Relaxed structures from a DFT study of gaseous WO2S; name: dioxosulfidotungsten

They can include metastable forms and fragments. An ion may have rearranged or come apart. Learned potentials proposed many of the starting structures.

The neutral form of WO2S (2 O, 1 S and 1 W atoms, singlet), relaxed in ωB97X-D3(BJ):
4
pbc="F F F"
W -0.04 -0.403 0.251
O 1.645 -0.189 0.115
O -0.661 -0.828 -1.278
S -0.944 1.42 0.913

The cation of WO2S (2 O, 1 S and 1 W atoms, charge +1, doublet), relaxed in ωB97X-D3(BJ):
4
pbc="F F F"
W -0.018 -0.271 0.52
O 1.594 -0.211 0.076
O -0.512 1.305 0.79
S -1.063 -0.823 -1.386

The anion of WO2S (2 O, 1 S and 1 W atoms, charge -1, doublet), relaxed in ωB97X-D3(BJ):
4
pbc="F F F"
W 0.012 -0.177 0.049
O 1.734 -0.34 0.213
O -0.703 -0.942 -1.337
S -1.043 1.459 1.075
